Relaxed surfaces of Y4Co4Ga (C2/m)

Miller indices refer to the conventional cell with roughly a = 10.2 Å, b = 4.2 Å, c = 8.6 Å, beta = 108.2°. A slab's termination, or an adsorbate's site, needn't be the most stable one. Unless it was free, the lattice is the bulk crystal's, which may come from another functional.

A (010) slab (20 Co, 5 Ga and 20 Y atoms, net moment 19.3 μB), relaxed in r2SCAN:
45
Lattice="8.5977 0 0 3.2123 9.7103 0 0 0 23.7674" pbc="T T F"
Y 2.028 2.333 7.586
Y 9.782 7.377 7.586
Ga 0 0 7.665
Y 5.764 1.135 7.674
Y 6.046 8.575 7.674
Co 6.748 4.079 7.798
Co 5.062 5.631 7.798
Co 9.036 4.575 7.892
Co 2.774 5.135 7.892
Co 3.491 0.79 9.596
Co 8.319 8.921 9.596
Co 1.256 0.334 9.715
Y 4.545 3.725 9.742
Y 7.265 5.985 9.742
Co 10.554 9.376 9.715
Y 8.03 2.623 9.817
Y 3.78 7.087 9.817
Ga 1.606 4.855 9.904
Ga 0 0 11.884
Y 5.667 1.03 11.884
Y 2.147 2.264 11.884
Co 6.697 4.076 11.884
Co 8.901 4.557 11.884
Co 2.909 5.153 11.884
Co 5.113 5.634 11.884
Y 9.663 7.446 11.884
Y 6.143 8.68 11.884
Ga 1.606 4.855 13.863
Y 8.03 2.623 13.95
Y 4.545 3.725 14.026
Y 7.265 5.985 14.026
Y 3.78 7.087 13.95
Co 1.256 0.334 14.053
Co 10.554 9.376 14.053
Co 3.491 0.79 14.172
Co 8.319 8.921 14.172
Co 9.036 4.575 15.875
Co 2.774 5.135 15.875
Co 6.748 4.079 15.97
Co 5.062 5.631 15.97
Ga 0 0 16.103
Y 5.764 1.135 16.094
Y 6.046 8.575 16.094
Y 2.028 2.333 16.181
Y 9.782 7.377 16.181

A (010) slab with O added as an adsorbate (20 Co, 5 Ga, 1 O and 20 Y atoms, net moment 18.5 μB), relaxed in r2SCAN with the first 27 atoms held:
46
Lattice="8.5977 0 0 3.2123 9.7103 0 0 0 23.7674" pbc="T T F"
Y 2.028 2.333 6.336
Y 9.782 7.377 6.336
Ga 0 0 6.415
Y 5.764 1.135 6.424
Y 6.046 8.575 6.424
Co 6.748 4.079 6.548
Co 5.062 5.631 6.548
Co 9.036 4.575 6.642
Co 2.774 5.135 6.642
Co 3.491 0.79 8.346
Co 8.319 8.921 8.346
Co 1.256 0.334 8.465
Y 4.545 3.725 8.492
Y 7.265 5.985 8.492
Co 10.554 9.376 8.465
Y 8.03 2.623 8.567
Y 3.78 7.087 8.567
Ga 1.606 4.855 8.654
Ga 0 0 10.634
Y 5.667 1.03 10.634
Y 2.147 2.264 10.634
Co 6.697 4.076 10.634
Co 8.901 4.557 10.634
Co 2.909 5.153 10.634
Co 5.113 5.634 10.634
Y 9.663 7.446 10.634
Y 6.143 8.68 10.634
Ga 1.613 4.838 12.616
Y 8.013 2.601 12.712
Y 7.268 5.973 12.743
Co 8.318 8.948 12.717
Co 1.285 0.36 12.771
Y 4.539 3.706 12.802
Y 3.779 7.087 12.765
Co 10.553 9.375 12.791
Co 3.51 0.811 12.928
Co 9.029 4.604 14.615
Co 2.773 5.108 14.652
Co 6.783 4.143 14.785
Co 5.06 5.609 14.767
Ga 3.279 9.662 14.805
Y 2.007 2.346 14.894
Y 5.736 1.013 14.968
Y 9.663 7.442 15.024
Y 6.254 8.575 14.98
O 8.225 8.867 15.833
